Relaxed structures: AlTi on amorphous HfSiO4

The learned potential PET-MAD made the oxide and the electrode by melting and quenching. DFT then relaxed the atoms toward forces of 0.1 eV/Å.

A periodic stack of oxide and electrode (Al36Hf19O76Si19Ti35), relaxed in r2SCAN:
185
Lattice="10.5 0 0 0 10.5 0 0 0 27.3844" pbc="T T T"
Si 10.009 1.796 0.192
O 7.328 7.714 0.32
O 1.892 9.252 0.258
Hf 9.437 8.214 0.681
O 5.043 9.334 0.676
O 10.285 6.513 1.096
O 3.675 6.854 1.216
O 5.713 5.111 1.303
Si 6.402 8.704 1.292
Hf 5.596 1.075 1.425
O 7.217 10.097 1.546
O 3.412 1.097 1.601
Hf 1.493 0.065 1.794
O 10.056 1.666 1.797
O 3.074 4.329 1.791
Si 4.195 5.503 1.882
O 10.075 9.621 1.912
O 8.537 4.703 2.071
O 7.356 1.933 2.434
Si 9.556 5.891 2.414
O 5.106 2.654 2.707
Hf 6.821 3.89 2.65
O 6.226 7.98 2.735
O 8.692 7.279 2.757
Hf 3.16 2.674 2.864
O 2.348 9.196 2.931
Hf 8.707 0.543 2.985
O 1.537 1.278 3.511
O 4.461 5.635 3.496
O 0.016 5.599 3.669
Si 7.548 7.978 3.72
O 8.029 9.444 4.039
O 6.945 4.486 4.501
Si 2.569 8.903 4.494
O 9.02 1.285 4.779
O 3.813 7.884 4.761
O 3.182 2.484 4.867
Si 3.993 6.28 4.913
O 7.345 7.047 5.002
Si 2.151 1.253 5.079
O 1.214 8.182 5.063
Hf 0.792 6.328 5.314
O 2.858 10.298 5.272
O 2.602 5.629 5.42
Si 6.739 5.662 5.587
O 5.186 5.91 5.945
O 1.026 1.437 6.21
O 9.644 3.684 6.393
Hf 9.639 1.741 6.535
O 10.125 6.183 6.88
O 7.588 5.37 6.955
Si 9.167 4.957 7.24
Al 6.128 2.526 8.169
O 9.036 4.593 8.827
Ti 4.244 4.255 8.977
Ti 6.895 4.81 9.082
Al 4.786 9.469 9.233
Al 7.044 0.392 9.31
Al 5.322 6.894 9.367
Al 4.008 1.52 9.538
Al 9.707 0.036 9.599
Ti 8.654 2.63 9.653
Al 2.823 7.69 9.86
Al 1.978 3.183 10.166
Al 1.373 5.729 10.34
Al 0.145 8.126 10.315
Al 9.293 5.331 10.523
Ti 7.465 8.434 10.464
Ti 6.114 2.909 10.943
Ti 2.429 10.13 11.172
Ti 3.834 5.422 11.411
Al 5.424 0.211 11.543
Ti 0.209 1.638 11.688
Ti 6.68 6.118 11.701
Al 4.738 8.148 11.702
Al 8.028 0.849 11.763
Ti 3.442 2.202 12.265
Ti 0.645 4.197 12.426
Ti 8.29 3.703 12.489
Ti 2.071 7.465 12.546
Ti 9.366 6.827 12.6
Al 10.086 9.523 12.579
Al 5.473 4.081 13.266
Ti 7.212 8.761 13.33
Ti 1.587 0.587 13.671
Ti 3.945 9.992 13.655
Ti 6.23 1.372 13.855
Al 2.918 4.617 13.861
Ti 4.63 6.786 13.905
Ti 9.271 1.401 14.114
Al 7.274 6.082 14.48
Al 9.606 4.878 14.74
Al 1.876 8.713 14.855
Al 3.641 2.07 14.976
Ti 0.982 2.901 14.96
Ti 9.679 8.122 15.023
Al 7.367 3.426 15.189
Ti 1.366 6.027 15.56
Al 5.497 9.467 15.643
Al 7.879 10.194 15.697
Ti 4.865 4.704 15.926
Ti 3.753 7.415 16.219
Al 0.479 0.262 16.251
Ti 5.692 1.778 16.686
Ti 7.056 7.581 16.785
Ti 3.165 10.351 16.768
Ti 8.886 1.907 16.913
Al 9.555 6.484 17.098
Ti 1.258 8.158 17.31
Al 10.496 4.133 17.382
Ti 2.307 2.501 17.481
Ti 7.406 4.658 17.63
Al 9.28 9.325 17.816
Al 5.005 6.188 18.172
Ti 6.538 9.982 18.195
Al 4.599 3.682 18.426
Ti 2.424 5.742 18.512
Al 3.479 8.487 18.645
O 6.733 6.667 18.706
Al 7.001 2.143 18.845
Al 4.199 1.01 18.906
Ti 1.297 10.496 19.038
Al 0.416 2.542 19.428
Al 9.045 0.689 19.728
Al 8.718 3.832 19.858
O 6.237 9.012 19.936
Si 6.734 7.463 20.138
O 2.224 5.94 20.644
O 4.617 0.63 20.712
O 8.186 7.582 20.775
O 5.275 3.857 21.172
Hf 4.235 5.536 21.154
O 5.755 6.733 21.161
O 2.017 0.023 21.264
O 10.091 6.045 21.378
O 0.025 8.644 21.362
Hf 6.64 10.433 21.436
O 8.049 3.765 21.673
Si 9.475 7.501 21.685
Si 3.399 0.721 21.796
Si 1.106 5.63 21.8
O 1.179 4.07 22.049
Si 6.472 3.397 22.102
O 6.701 1.764 22.212
O 3.128 2.195 22.384
Hf 0.378 10.193 22.526
O 0.193 1.718 22.578
Hf 8.813 2.23 22.928
O 6.822 9.02 22.854
O 3.953 5.734 23.086
O 3.997 10.329 23.059
O 1.306 6.383 23.226
O 9.104 7.738 23.338
Hf 1.634 2.878 23.524
O 6.401 3.793 23.643
Si 7.657 8.307 24.029
O 1.103 9.009 24.042
O 9.779 3.417 24.348
Si 3.701 0.416 24.547
O 2.159 1.044 24.561
O 10.063 0.381 24.703
O 7.755 1.603 24.717
O 7.158 7 24.83
Hf 0.49 7.153 24.826
O 4.777 1.511 24.948
O 2.33 4.083 24.929
Hf 3.533 5.599 24.947
O 7.885 9.448 25.199
Si 8.606 0.384 25.389
Hf 6.127 2.858 25.416
O 3.409 9.736 25.637
Si 9.352 4.195 25.727
O 9.916 5.697 25.666
O 5.119 4.594 25.84
O 2.24 7.019 25.823
Hf 1.252 10.089 25.805
O 7.723 4.325 26.045
O 4.821 7.055 26.068
O 10.277 8.551 26.312
Hf 6.495 6.045 26.403
O 8.849 0.78 26.959
O 9.907 3.279 26.971
Hf 3.521 8.164 27.141
O 0.934 1.079 27.211
O 6.028 2.091 27.32

A periodic stack of oxide and electrode (Al36Hf19O76Si19Ti35), relaxed in r2SCAN:
185
Lattice="10.5 0 0 0 10.5 0 0 0 27.0719" pbc="T T T"
Hf 10.174 4.296 0.075
O 1.985 7.142 0.254
O 2.734 10.027 0.255
O 5.349 0.415 0.409
O 9.041 0.585 0.397
O 1.63 3.973 0.359
O 4.068 4.932 0.386
O 7.759 8.358 0.848
O 3.667 2.268 0.901
Hf 5.963 9.023 0.895
Si 3.073 3.825 1.02
Hf 1.393 8.936 1.125
Hf 8.855 6.888 1.502
O 10.067 2.708 1.618
Si 9.845 1.12 1.69
O 6.278 3.348 1.895
O 0.705 0.291 1.986
O 9.873 5.09 1.993
Hf 5.322 1.706 2.143
O 7.238 5.867 2.051
O 4.907 8.185 2.332
O 6.617 0.103 2.517
O 10.31 8.07 2.482
O 3.081 3.994 2.625
Si 6.767 4.575 2.887
O 2.654 9.423 3.006
O 9.013 0.999 3.077
Hf 9.924 3.738 3.532
Si 3.948 8.516 3.54
Si 7.789 0.057 3.643
O 8.002 3.939 3.723
O 8.276 9.022 3.797
O 5.554 4.963 3.893
Hf 1.561 0.34 4.045
O 1.379 2.412 3.958
Si 2.291 3.821 4.01
Si 9.786 8.447 4.025
O 4.951 1.732 4.068
O 1.082 4.901 4.105
O 3.306 7.263 4.333
O 4.755 9.392 4.644
O 0.192 9.624 4.644
O 9.692 7.085 4.84
O 7.458 0.758 5.036
O 3.393 3.95 5.164
Si 4.893 4.626 5.334
O 2.706 0.163 5.603
O 9.883 3.941 5.736
Hf 5.96 1.682 5.835
Hf 0.18 5.826 6.007
Si 3.39 6.964 5.955
Si 3.971 9.764 6.03
O 5.82 3.601 6.14
O 4.667 5.996 6.169
O 2.016 6.323 6.396
O 3.615 8.373 6.754
O 5.035 0.152 6.869
Al 9.695 3.755 7.594
Al 6.07 10.299 8.436
Al 0.437 1.236 8.56
Al 7.388 2.203 8.772
Al 7.729 7.609 8.769
Ti 10.182 6.314 8.87
Ti 8.794 10.151 8.927
Al 0.823 8.963 9.108
Al 7.869 4.942 9.247
Al 1.352 4.189 9.288
Al 5.306 6.518 9.991
Al 5.211 1.505 10.141
Al 3.968 4.096 10.214
Ti 2.515 6.558 10.166
Ti 2.454 1.675 10.346
Ti 9.659 2.873 10.285
Ti 3.587 9.707 10.314
Ti 6.513 9.04 10.699
Al 9.311 8.263 10.884
Ti 0.05 0.306 11.141
Al 7.778 1.104 11.206
Ti 6.721 3.621 11.323
Ti 10.365 5.543 11.389
Ti 7.497 6.436 11.579
Ti 1.377 8.42 11.745
Ti 1.679 3.362 11.947
Ti 4.075 8.024 12.182
Ti 4.28 2.518 12.395
Al 4.919 5.373 12.385
Ti 5.487 0.031 12.633
Ti 2.767 0.156 12.826
Al 2.289 6.025 12.816
Ti 9.752 2.237 12.998
Ti 8.356 9.832 13.095
Al 8.455 4.676 13.224
Ti 9.752 7.257 13.511
Al 6.416 8.051 13.494
Al 0.351 10.24 13.794
Al 7.153 1.857 13.984
Al 0.472 4.551 14.13
Al 3.477 4.056 14.416
Al 1.659 2.04 14.511
Al 1.926 8.082 14.507
Ti 6.176 4.331 14.7
Ti 4.544 6.553 14.825
Al 4.195 9.325 14.883
Ti 4.559 1.555 14.962
Ti 7.842 6.765 15.341
Al 9.463 9.172 15.648
Ti 6.848 9.882 15.557
Ti 9.453 1.395 15.727
Ti 8.911 4.329 15.847
Al 2.289 5.69 15.936
Ti 1.755 10.345 16.213
Ti 0.009 6.753 16.272
Ti 6.482 2.402 16.747
Ti 0.747 3.606 16.774
Ti 4.534 4.652 16.916
Al 5.691 7.646 17.003
Ti 3.013 7.951 17.062
Al 3.054 2.145 17.256
Ti 5.022 10.463 17.303
Al 7.027 5.189 17.581
Al 8.207 8.156 17.764
Al 7.94 0.341 17.864
Al 0.445 1.156 18.108
Al 8.931 2.905 18.055
Al 0.479 8.701 18.228
Ti 9.605 5.768 18.391
Al 2.892 10.212 18.607
Al 5.148 2.173 18.948
O 0.544 0.991 20.137
O 0.634 8.848 20.168
O 10.194 6.175 20.659
O 5.095 2.509 20.839
O 10.446 3.539 20.937
O 7.984 4.626 20.987
Si 0.839 2.263 21.205
O 2.429 2.535 21.168
Si 0.339 10.176 21.186
Si 9.536 4.84 21.338
O 9.34 9.71 21.633
Hf 6.276 4.044 21.743
Si 3.833 2.025 21.789
Hf 0.887 7.526 21.811
O 5.051 5.493 21.981
O 2.92 7.802 21.973
O 3.808 0.47 22.157
O 0.334 1.263 22.415
O 1.366 9.583 22.351
O 1.669 5.725 22.731
O 9.706 4.958 22.96
O 4.154 2.948 23.114
Hf 3.676 6.338 23.075
Hf 3.275 9.485 23.32
O 7.146 10.476 23.289
Hf 8.738 9.238 23.384
O 1.197 3.279 23.518
O 6.957 3.808 23.537
O 7.564 7.63 23.47
Si 0.666 4.773 23.647
O 10.394 7.826 23.654
O 4.895 7.98 23.727
Hf 0.917 1.496 24.383
Si 6.333 7.691 24.503
O 2.267 0.025 24.702
Si 6.479 0.082 24.733
O 9.641 0.112 24.734
O 4.866 0.219 24.738
Si 3.84 3.362 24.669
O 3.611 4.978 24.685
O 2.554 7.44 24.746
O 0.586 5.226 25.193
O 6.169 6.239 25.247
O 2.696 2.404 25.325
Hf 6.712 4.287 25.398
O 6.757 9.063 25.407
O 7.39 1.182 25.577
O 5.14 3.035 25.583
Hf 0.6 7.34 25.576
O 10.121 2.262 25.803
Si 8.985 1.058 25.924
Hf 3.703 0.84 26.355
Hf 3.626 6.544 26.376
O 8.27 3.996 26.453
O 4.81 7.981 26.735
O 0.189 8.913 26.669
O 9.704 6.363 26.856

A periodic stack of oxide and electrode (Al36Hf19O76Si19Ti35), relaxed in r2SCAN:
185
Lattice="10.5 0 0 0 10.5 0 0 0 26.3615" pbc="T T T"
O 5.614 9.457 0.027
Hf 1.203 2.268 0.29
O 3.561 5.367 0.322
O 9.815 1.851 0.505
Hf 10.332 6.046 0.59
O 1.272 7.455 0.777
Si 2.129 8.827 0.751
O 8.13 9.539 0.851
O 5.6 7.094 1.306
Si 5.155 8.655 1.37
O 8.932 6.953 1.488
O 1.295 10.066 1.486
O 3.546 8.675 1.577
O 7.659 2.588 1.907
Hf 4.505 5.629 1.944
O 2.215 2.354 2.014
O 0.258 4.683 2.042
O 4.749 3.405 2.165
Si 6.356 3.265 2.592
Hf 8.237 8.48 2.569
O 6.056 9.203 2.606
O 6.557 4.899 2.74
Si 3.566 2.331 2.815
O 4.403 0.978 2.871
Si 0.629 10.118 3.011
O 10.034 8.961 3.174
O 10.375 1.03 3.323
O 3.3 6.112 3.398
Si 0.026 4.803 3.62
Hf 8.634 1.744 3.842
O 7.753 0.042 3.917
O 8.915 4.669 3.932
O 7.597 7.076 3.936
O 6.446 2.446 3.984
Hf 5.67 0.113 4.106
Si 7.492 5.511 4.058
O 1.863 9.929 4.052
O 0.719 6.163 4.171
O 3.318 2.928 4.314
O 0.708 3.572 4.487
Si 2.273 6.307 4.649
O 4.394 9.285 4.75
Si 2.846 9.259 5.143
Si 2.136 3.513 5.281
O 6.675 4.88 5.299
O 2.422 7.712 5.407
O 2.547 5.045 5.671
O 8.361 2.323 5.768
O 5.443 1.139 5.922
Hf 6.373 3.056 6.097
O 2.728 10.158 6.515
O 2.19 2.572 6.607
Hf 3.872 1.312 7.238
O 4.855 3.192 7.481
Al 8.778 2.654 7.571
Al 7.479 5.364 8.028
Ti 1.071 2.342 8.306
Al 6.414 7.929 8.341
Ti 2.025 9.757 8.324
Al 9.973 0.156 8.391
Al 10.164 4.753 8.633
Ti 3.513 4.134 8.75
Ti 8.977 7.435 8.738
Al 3.731 7.514 8.818
Ti 6.27 3.161 9.134
Al 1.143 7.107 9.14
Al 7.674 9.97 9.559
Ti 4.834 9.692 9.801
Al 3.288 1.539 9.994
Ti 5.562 5.938 10.039
Ti 8.78 2.056 10.232
Al 0.761 0.977 10.611
Al 7.99 4.913 10.579
Ti 10.115 9.022 10.644
Ti 1.375 3.813 10.721
Al 2.936 5.946 10.819
Al 2.389 9.167 10.854
Ti 6.165 1.064 11.081
Al 10.091 6.363 11.144
Ti 7.529 7.697 11.173
Ti 4.57 3.632 11.28
Al 4.512 7.795 11.957
Al 7.36 3.057 12.341
Ti 8.672 0.348 12.406
Ti 4.039 0.091 12.488
Al 10.307 2.525 12.613
Al 6.304 5.603 12.732
Al 2.532 2.448 12.872
Ti 1.534 7.443 12.867
Ti 1.154 10.22 13.007
Al 9.352 8.182 13.217
Al 6.402 9.169 13.207
Ti 8.945 5.136 13.257
Ti 3.642 5.438 13.309
Al 1.045 4.838 13.382
Al 6.321 1.029 13.946
Al 5.195 3.401 14.02
Ti 3.415 8.84 14.531
Al 8.636 2.273 14.664
Ti 7.217 7.171 14.841
Ti 0.766 1.272 15.022
Ti 3.714 1.163 15.164
Al 0.679 8.96 15.247
Al 2.55 3.697 15.32
Ti 8.373 10.108 15.255
Al 2.25 6.436 15.404
Ti 10.003 6.554 15.379
Ti 7.49 4.571 15.644
Al 10.336 3.978 15.8
Ti 5.698 9.582 15.928
Ti 4.749 5.068 16.14
Al 6.291 1.986 16.434
Al 8.646 8.147 17.038
Ti 2.624 10.187 16.964
Al 3.863 7.568 17.195
Al 10.263 0.014 17.295
Al 1.372 2.28 17.352
Ti 8.822 2.41 17.43
Al 3.89 2.895 17.526
Al 6.504 6.626 17.494
Ti 1.035 7.811 17.62
Ti 1.784 5.073 17.708
Ti 9.04 5.51 17.912
Ti 7.562 0.014 18.001
Ti 6.557 4.044 18.398
O 1.288 4.653 19.596
O 0.538 8.117 19.616
Si 0.839 6.366 19.7
O 9.694 5.989 19.905
O 6.162 9.701 19.99
O 3.337 10.456 20.126
O 8.747 9.423 20.156
O 6.271 4.352 20.397
O 2.08 2.256 20.669
Hf 8.029 5.311 20.737
Si 10.292 9.098 20.683
Si 4.625 9.622 20.706
O 0.689 10.443 20.704
O 4.297 8.058 20.776
Si 7.367 8.858 20.788
Si 2.106 0.689 20.938
O 7.241 7.264 21.015
O 1.619 6.468 21.245
Hf 1.589 4.059 21.474
O 3.47 4.733 21.498
O 8.763 3.654 21.673
Hf 5.211 4.021 22.109
O 10.123 8.323 22.093
Hf 3.627 6.838 22.189
O 4.82 10.276 22.184
O 8.315 0.965 22.253
O 6.076 2.318 22.442
O 7.159 9.235 22.37
O 0.167 2.159 22.535
Si 9.034 2.332 22.541
O 2.301 0.599 22.632
O 5.414 5.919 22.69
O 0.251 5.066 22.771
O 2.327 8.421 22.874
Hf 6.528 0.594 23.15
O 7.936 5.83 23.121
Hf 0.777 7.078 23.161
Hf 6.699 7.45 23.282
O 2.255 3.181 23.372
Si 1.462 1.779 23.464
O 4.772 8.11 23.671
O 2.546 6.074 23.825
Hf 3.517 9.658 23.94
O 8.714 2.823 24.108
Hf 9.267 4.861 24.128
O 4.681 3.732 24.212
O 4.733 0.923 24.454
O 1.207 1.217 24.913
O 10.234 6.534 24.859
O 7.396 8.263 24.924
O 7.432 0.437 25.048
Hf 2.871 4.524 25.039
Si 4.76 2.384 25.212
O 2.567 9.278 25.616
O 1.04 4.102 25.814
Si 7.21 9.545 25.912
O 3.326 2.599 25.953
Hf 8.158 2.545 26.146
O 6.098 2.595 26.081
O 8.77 4.498 26.075

A periodic stack of oxide and electrode (Al36Hf19O76Si19Ti35), relaxed in r2SCAN:
185
Lattice="10.5 0 0 0 10.5 0 0 0 26.6616" pbc="T T T"
Hf 3.672 5.477 0.049
O 8.95 1.728 0.247
O 3.715 3.533 0.331
Hf 4.593 1.659 0.534
Si 0.041 1.785 0.484
O 6.39 2.503 0.46
O 9.777 6.46 0.508
O 0.649 0.278 0.58
O 3.729 10.045 0.615
O 1.688 4.929 1.035
O 7.242 7.264 1.003
Si 7.849 2.618 1.062
O 8.344 4.137 1.094
Hf 0.973 6.706 1.507
O 10.118 8.645 1.508
O 2.962 1.595 1.757
O 3.637 6.451 1.79
O 0.309 2.508 1.936
Si 0.665 9.812 1.878
Hf 8.384 5.832 2.042
O 5.517 0.767 2.101
Hf 2.349 3.356 2.137
O 2.037 8.898 2.066
Si 3.58 9.663 2.216
O 4.834 8.678 2.478
O 7.92 1.92 2.604
O 10.194 5.891 2.97
O 0.307 0.087 3.224
Si 6.54 1.214 3.228
O 3.807 4.247 3.176
Si 3.68 5.845 3.328
O 7.435 4.908 3.56
O 7.874 7.521 3.596
O 3.375 10.442 3.627
Hf 10.281 1.99 3.937
O 2.143 6.178 3.869
O 7.064 10.29 3.942
O 1.35 3.484 4.048
Hf 5.88 8.184 3.989
O 4.849 6.538 4.199
O 5.961 2.126 4.384
O 9.412 3.684 4.766
Hf 0.585 5.222 4.755
O 10.32 8.028 4.847
Si 8.791 7.569 4.936
Si 8.038 4.58 4.995
O 9.238 0.513 5.137
Si 3.735 10.259 5.214
O 5.048 9.325 5.343
O 1.059 1.369 5.376
Si 7.801 10.365 5.422
O 8.865 6.011 5.51
Hf 0.624 9.812 5.475
O 7.909 8.723 5.804
O 2.474 9.437 5.807
O 3.861 1.238 5.917
O 7.06 3.976 6.085
Hf 5.638 2.576 6.304
Hf 2.291 2.715 6.325
O 4.013 3.832 6.401
O 7.036 0.768 6.514
O 1.162 4.517 6.55
Ti 3.856 4.6 8.203
Al 0.231 9.518 8.217
Al 7.482 0.874 8.332
Al 8.14 8.645 8.417
Ti 0.999 4.443 8.553
Al 10.325 1.825 8.829
Al 4.663 7.412 8.815
Al 8.794 5.241 8.99
Al 2.491 2.139 9.136
Al 3.464 9.889 9.115
Al 5.313 2.002 9.28
Al 6.242 4.582 9.403
Al 2.29 6.615 9.713
Al 7.043 7.072 9.958
Ti 5.947 9.522 9.984
Ti 9.984 7.447 10.111
Ti 9.091 10.292 10.194
Ti 8.31 2.835 10.384
Ti 1.311 0.03 10.47
Al 2.954 4.174 10.723
Al 10.274 4.855 11.162
Ti 3.695 1.032 11.481
Ti 0.814 2.44 11.453
Ti 4.921 6.477 11.543
Al 6.803 0.877 11.741
Ti 5.518 3.322 11.689
Ti 2.909 8.635 11.75
Ti 7.576 5.347 11.875
Ti 7.934 8.676 11.957
Al 0.227 8.852 12.201
Ti 1.974 6.012 12.516
Al 9.383 0.671 12.668
Al 5.34 9.37 12.699
Al 9.66 6.694 13.102
Al 7.852 2.898 13.185
Al 2.993 3.314 13.232
Ti 1.582 0.523 13.311
Ti 5.121 1.651 13.935
Ti 0.234 4.109 13.869
Ti 5.514 4.902 13.853
Ti 6.946 7.359 13.98
Al 4.156 7.289 14.155
Ti 1.642 8.021 14.332
Ti 7.152 10.432 14.508
Ti 9.428 9.102 14.656
Ti 8.267 5.044 14.947
Ti 3.669 10.061 14.878
Ti 9.7 1.696 15.111
Ti 2.516 5.312 15.31
Al 1.938 2.155 15.555
Ti 10.475 6.5 15.744
Ti 7.07 2.7 15.768
Ti 4.322 3.464 15.836
Al 1.09 10.163 15.787
Ti 5.832 6.089 16.325
Al 5.661 8.832 16.351
Al 8.041 7.778 16.617
Ti 5.204 1.071 16.7
Ti 0.04 3.878 16.678
Ti 3.034 7.768 16.781
Al 8.21 0.203 16.939
Al 8.525 5.387 17.643
Al 0.221 1.227 17.757
Al 0.522 8.481 17.777
Al 2.786 10.41 17.771
Al 5.918 3.87 17.895
Al 1.353 5.846 17.941
Al 3.863 5.46 17.954
Al 2.967 2.636 18.172
Ti 8.397 2.641 18.154
O 6.824 3.283 19.325
Al 0.639 3.484 19.262
O 0.02 8.43 19.682
O 6.421 0.992 20.347
O 8.144 9.586 20.327
Si 6.309 2.568 20.681
Si 9.657 9.427 20.74
O 0.876 3.43 21.038
Si 0.704 7.545 21.009
O 4.821 2.906 21.107
O 0.547 5.992 21.065
O 5.663 9.14 21.229
Si 6.887 10.207 21.166
O 0.064 0.098 21.311
Hf 2.888 2.884 21.467
O 1.919 8.384 21.577
O 7.394 3.02 21.788
O 9.846 8.194 21.914
O 2.825 0.971 22.051
O 3.225 4.774 22.235
O 4.641 7.004 22.5
Hf 0.444 4.634 22.64
Si 5.688 8.217 22.561
Hf 1.567 10.158 22.574
O 7.401 0.062 22.657
O 7.194 7.684 22.707
O 8.973 5.335 23.028
Si 4.326 5.534 23.121
O 1.718 3.198 23.513
Hf 7.539 3.823 23.496
O 5.706 4.775 23.508
Hf 8.87 7.237 23.551
O 9.773 3.138 23.731
O 0.896 6.335 23.81
O 5.344 9.232 23.823
O 0.703 0.731 24.024
Si 0.576 2.311 24.299
O 2.475 8.626 24.271
Hf 6.768 0.368 24.525
O 7.204 2.255 24.549
O 3.432 5.997 24.538
Si 2.065 7.049 24.644
O 9.866 8.336 24.878
O 7.626 6.941 25.261
O 4.88 0.667 25.366
Hf 4.068 9.282 25.433
O 0.751 2.542 25.917
O 7.652 9.797 25.894
O 5.099 7.786 26.099
Si 6.382 6.808 26.334
O 2.052 7.059 26.275
O 5.68 5.389 26.508
Hf 8.868 8.328 26.519

A periodic stack of oxide and electrode (Al36Hf19O76Si19Ti35), relaxed in r2SCAN:
185
Lattice="10.5 0 0 0 10.5 0 0 0 27.5774" pbc="T T T"
Hf 8.196 5.838 0.133
O 1.176 9.88 0.229
O 9.726 2.608 0.306
O 6.771 4.519 0.435
O 4.056 8.266 0.392
Si 5.497 3.579 0.709
O 4.059 4.458 0.824
O 9.11 10.356 1.341
Hf 0.724 6.515 1.483
O 2.837 6.402 1.612
O 7.322 7.081 1.624
Hf 7.574 9.056 1.831
Si 1.451 9.826 1.845
O 9.495 5.523 1.921
Si 4.322 8.901 1.914
O 5.747 9.707 1.901
Hf 9.619 1.723 2.021
O 5.551 2.796 2.097
Si 3.03 4.861 2.104
O 1.47 4.375 2.151
O 0.635 8.452 2.202
O 3.015 9.807 2.213
O 0.849 0.688 2.541
O 7.832 1.8 2.783
O 4.494 7.828 3.087
Si 6.642 2.767 3.316
O 7.182 4.29 3.522
O 3.721 4.587 3.522
O 8.61 8.345 3.497
Hf 7.7 6.212 3.588
O 0.99 6.488 3.566
O 10.284 2.587 3.827
Hf 0.17 4.624 3.894
Hf 10.411 7.973 4.412
O 1.004 9.583 4.526
O 5.943 2.091 4.598
Hf 0.916 1.011 4.748
O 9.324 5.919 4.701
O 6.462 6.956 4.862
Hf 4.698 7.746 5.048
O 2.658 1.676 5.134
Si 3.163 4.822 5.063
O 1.609 4.38 5.183
O 4.055 9.73 5.289
O 3.376 6.363 5.436
Hf 4.474 1.855 5.861
O 4.126 3.9 6.001
O 10.496 0.463 6.529
O 10.409 8.147 6.498
Si 3.64 9.616 6.869
O 4.528 8.276 7.181
O 2.097 9.421 7.324
O 4.17 0.537 7.442
Si 0.381 9.552 7.481
Al 4.577 4.078 7.854
Al 9.505 1.279 8.064
Al 10.187 7.213 8.194
Ti 7.136 2.98 8.638
Al 2.425 5.825 8.551
Ti 0.059 3.751 8.74
Al 8.359 5.399 8.73
Al 4.525 1.662 8.919
Al 4.549 7.531 8.88
Al 7.213 0.282 8.981
Al 7.326 7.783 9.19
Al 1.19 1.203 9.677
Ti 1.972 8.689 9.694
Ti 5.864 5.31 9.825
Ti 9.876 9.385 9.823
Ti 2.743 3.556 9.963
Ti 0.393 5.667 10.366
Al 4.861 9.856 10.352
Ti 8.95 1.317 11.002
Al 8.196 4.059 11.03
Al 3.225 6.321 10.973
Ti 6.154 2.057 11.114
Al 7.487 9.397 11.232
Al 0.398 3.116 11.333
Ti 8.506 6.835 11.553
Ti 3.271 1.433 11.714
Ti 5.711 7.265 11.67
Al 4.545 4.197 12.004
Al 0.928 10.228 12.047
Ti 0.922 7.402 12.062
Ti 3.407 8.771 12.364
Al 1.91 4.727 12.669
Ti 5.601 10.42 12.856
Ti 9.674 4.923 13.235
Ti 6.783 5.026 13.45
Ti 8.749 10.241 13.388
Ti 8.094 2.402 13.519
Ti 0.253 1.866 13.735
Ti 4.073 6.319 13.81
Ti 7.131 7.899 13.795
Al 5.196 2.395 13.867
Ti 2.954 0.35 14.218
Al 9.863 7.617 14.221
Al 2.026 8.054 14.535
Al 2.615 3.03 14.582
Ti 4.617 8.798 14.865
Ti 6.58 0.218 15.168
Al 0.267 9.912 15.23
Ti 1.173 5.448 15.377
Ti 9.704 3.547 15.693
Al 4.65 4.44 15.706
Al 8.574 6.012 15.762
Ti 8.915 1.139 16.047
Al 6.924 3.07 15.978
Ti 6.05 6.846 16.098
Ti 8.349 8.915 16.269
Ti 4.202 1.427 16.438
Al 1.253 1.502 16.39
Al 3.404 6.936 16.494
Ti 0.454 7.663 16.869
Al 2.51 9.63 16.855
Al 2.554 3.575 17.297
Al 5.554 9.175 17.407
Al 6.752 1.09 17.817
Al 10.111 5.251 17.806
Ti 10.314 9.933 18.043
Al 5.164 3.266 18.159
Ti 7.89 7.16 18.251
Ti 7.572 4.572 18.377
Al 2.055 5.913 18.386
Al 5.195 6.013 18.464
O 9.878 9.659 20.114
O 4.906 6.526 20.239
O 7.941 7.605 20.206
O 7.879 4.536 20.413
O 1.371 1.376 21.037
Hf 3.341 5.401 20.986
Si 9.078 8.48 20.951
O 3.01 3.485 21.086
Hf 6.655 6.108 21.107
O 4.033 1.009 21.374
Hf 10.117 0.723 21.482
O 9.15 2.405 21.546
Si 2.769 1.982 21.569
Si 8.808 3.966 21.622
O 10.11 7.527 21.713
O 10.129 4.866 21.802
O 1.887 6.295 21.863
O 8.364 9.477 22.077
Si 0.354 6.226 22.326
O 4.9 5.544 22.578
O 7.141 7.249 22.677
O 5.819 9.552 22.843
O 7.76 4.273 22.862
O 6.557 1.905 23.027
Hf 4.996 0.772 23.084
Si 7.219 8.789 23.087
O 0.111 0.114 23.238
O 2.805 1.997 23.265
Si 7.027 3.204 23.873
O 3.029 4.465 23.947
O 0.293 6.254 23.933
Si 4.569 5.03 24.109
Si 2.359 3.076 24.432
O 5.659 3.86 24.432
O 7.683 8.949 24.637
O 0.776 3.17 24.663
Si 0.573 10.25 24.72
O 2.163 10.232 24.893
O 8.069 2.82 25.042
O 4.683 0.786 25.095
O 10.495 8.791 25.297
O 4.479 5.878 25.49
O 10.208 0.692 25.801
Hf 0.483 6.784 25.78
O 5.347 8.714 25.774
O 3.029 2.693 25.854
Hf 9.773 3.053 25.96
O 2.405 7.72 25.974
Si 6.909 8.409 25.979
Hf 3.549 9.49 26.18
O 9.566 5.053 26.348
O 7.268 6.87 26.306
Si 4.202 1.705 26.366
O 5.367 2.578 27.038
Hf 3.464 6.444 27.11
Hf 9.807 9.624 27.118
O 1.554 5.729 27.167
O 7.684 9.207 27.228
O 3.669 0.567 27.365
O 9.951 7.477 27.513
